Relaxed surfaces of GaTe3La4 (Pm-3m)

Miller indices refer to the conventional cell with roughly a = 6.4 Å. A slab's termination, or an adsorbate's site, needn't be the most stable one. Unless it was free, the lattice is the bulk crystal's, which may come from another functional.

A (100) slab with H added as an adsorbate (2 Ga, 1 H, 8 La and 6 Te atoms), relaxed in RPBE with the first 8 atoms held:
17
Lattice="6.5062 0 0 0 6.5062 0 0 0 25.3993" pbc="T T F"
Te 3.253 0 6.346
Te 0 3.253 6.346
La 3.253 3.253 6.728
La 0 0 6.854
Ga 0 0 9.823
La 3.253 0 9.823
La 0 3.253 9.823
Te 3.253 3.253 9.823
La 0.01 6.496 13.009
Te 3.258 0.02 13.056
Te 6.486 3.248 13.056
La 3.234 3.273 13.083
Ga 6.379 0.128 16.153
La 0.03 3.425 16.202
La 3.081 6.476 16.202
Te 3.284 3.223 16.514
H 0.963 5.543 17.079

A (100) slab with H added as an adsorbate (2 Ga, 1 H, 8 La and 6 Te atoms), relaxed in RPBE with the first 8 atoms held:
17
Lattice="6.5062 0 0 0 6.5062 0 0 0 25.3993" pbc="T T F"
Te 3.253 0 6.346
Te 0 3.253 6.346
La 3.253 3.253 6.728
La 0 0 6.854
Ga 0 0 9.823
La 3.253 0 9.823
La 0 3.253 9.823
Te 3.253 3.253 9.823
Te 3.246 0 13.041
La 6.488 0 13.049
Te 0.036 3.253 13.048
La 3.29 3.253 13.081
Ga 0.089 0 16.122
La 3.388 0 16.188
La 0.022 3.253 16.185
Te 3.277 3.253 16.542
H 5.449 0 17.422

A (100) slab with H added as an adsorbate (2 Ga, 1 H, 8 La and 6 Te atoms), relaxed in RPBE with the first 8 atoms held:
17
Lattice="6.5062 0 0 0 6.5062 0 0 0 25.3993" pbc="T T F"
Te 3.253 0 6.346
Te 0 3.253 6.346
La 3.253 3.253 6.728
La 0 0 6.854
Ga 0 0 9.823
La 3.253 0 9.823
La 0 3.253 9.823
Te 3.253 3.253 9.823
Te 3.253 0 13.04
Te 0 3.253 13.04
La 0 0 13.085
La 3.253 3.253 13.089
Ga 0 0 16.05
La 3.253 0 16.173
La 0 3.253 16.173
Te 3.253 3.253 16.58
H 0 0 17.729

A (100) slab with NH2 added as an adsorbate (2 Ga, 2 H, 8 La, 1 N and 6 Te atoms), relaxed in RPBE with the first 8 atoms held:
19
Lattice="6.5062 0 0 0 6.5062 0 0 0 25.3993" pbc="T T F"
Te 3.253 3.253 6.351
Ga 0 0 6.71
La 3.253 0 6.68
La 0 3.253 6.68
La 0 0 9.823
Te 3.253 0 9.823
Te 0 3.253 9.823
La 3.253 3.253 9.823
Ga 6.504 0.001 12.987
La 3.252 0 13.067
La 0 3.254 13.067
Te 3.253 3.253 13.17
La 6.503 0.002 15.958
Te 3.249 0 16.447
Te 6.504 3.256 16.453
La 3.251 3.253 16.838
N 3.249 3.254 19.077
H 3.858 2.702 19.687
H 2.643 3.801 19.693

A (100) slab with NH2 added as an adsorbate (2 Ga, 2 H, 8 La, 1 N and 6 Te atoms), relaxed in RPBE with the first 8 atoms held:
19
Lattice="6.5062 0 0 0 6.5062 0 0 0 25.3993" pbc="T T F"
Te 3.253 0 6.346
Te 0 3.253 6.346
La 3.253 3.253 6.728
La 0 0 6.854
Ga 0 0 9.823
La 3.253 0 9.823
La 0 3.253 9.823
Te 3.253 3.253 9.823
La 6.493 6.493 12.985
Te 3.233 0.014 13.092
Te 0.014 3.233 13.091
La 3.269 3.269 13.06
Ga 6.167 6.168 15.982
La 2.893 0.091 16.341
La 0.091 2.894 16.34
Te 3.382 3.382 16.361
N 1.325 1.325 17.976
H 0.701 0.703 18.505
H 1.855 1.857 18.68

A (100) slab with NH2 added as an adsorbate (2 Ga, 2 H, 8 La, 1 N and 6 Te atoms), relaxed in RPBE with the first 8 atoms held:
19
Lattice="6.5062 0 0 0 6.5062 0 0 0 25.3993" pbc="T T F"
Te 3.253 3.253 6.351
Ga 0 0 6.71
La 3.253 0 6.68
La 0 3.253 6.68
La 0 0 9.823
Te 3.253 0 9.823
Te 0 3.253 9.823
La 3.253 3.253 9.823
Ga 0.034 0.034 13.046
Te 3.24 3.24 13.099
La 6.494 3.228 13.066
La 3.229 6.494 13.066
La 0.178 0.177 16.234
Te 6.165 3.451 16.306
Te 3.452 6.165 16.306
La 2.904 2.904 16.366
N 1.573 1.571 18.035
H 2.113 0.945 18.64
H 0.947 2.111 18.641

A (100) slab (2 Ga, 8 La and 6 Te atoms), relaxed in RPBE with the first 8 atoms held:
16
Lattice="6.5062 0 0 0 6.5062 0 0 0 25.3993" pbc="T T F"
Te 3.253 3.253 6.351
Ga 0 0 6.71
La 3.253 0 6.68
La 0 3.253 6.68
La 0 0 9.823
Te 3.253 0 9.823
Te 0 3.253 9.823
La 3.253 3.253 9.823
Te 3.257 3.249 13
Ga 0.005 6.501 12.988
La 0.005 3.249 13.105
La 3.257 6.502 13.106
La 0.006 6.5 15.979
La 3.261 3.245 16.103
Te 3.26 6.499 16.549
Te 0.007 3.246 16.55
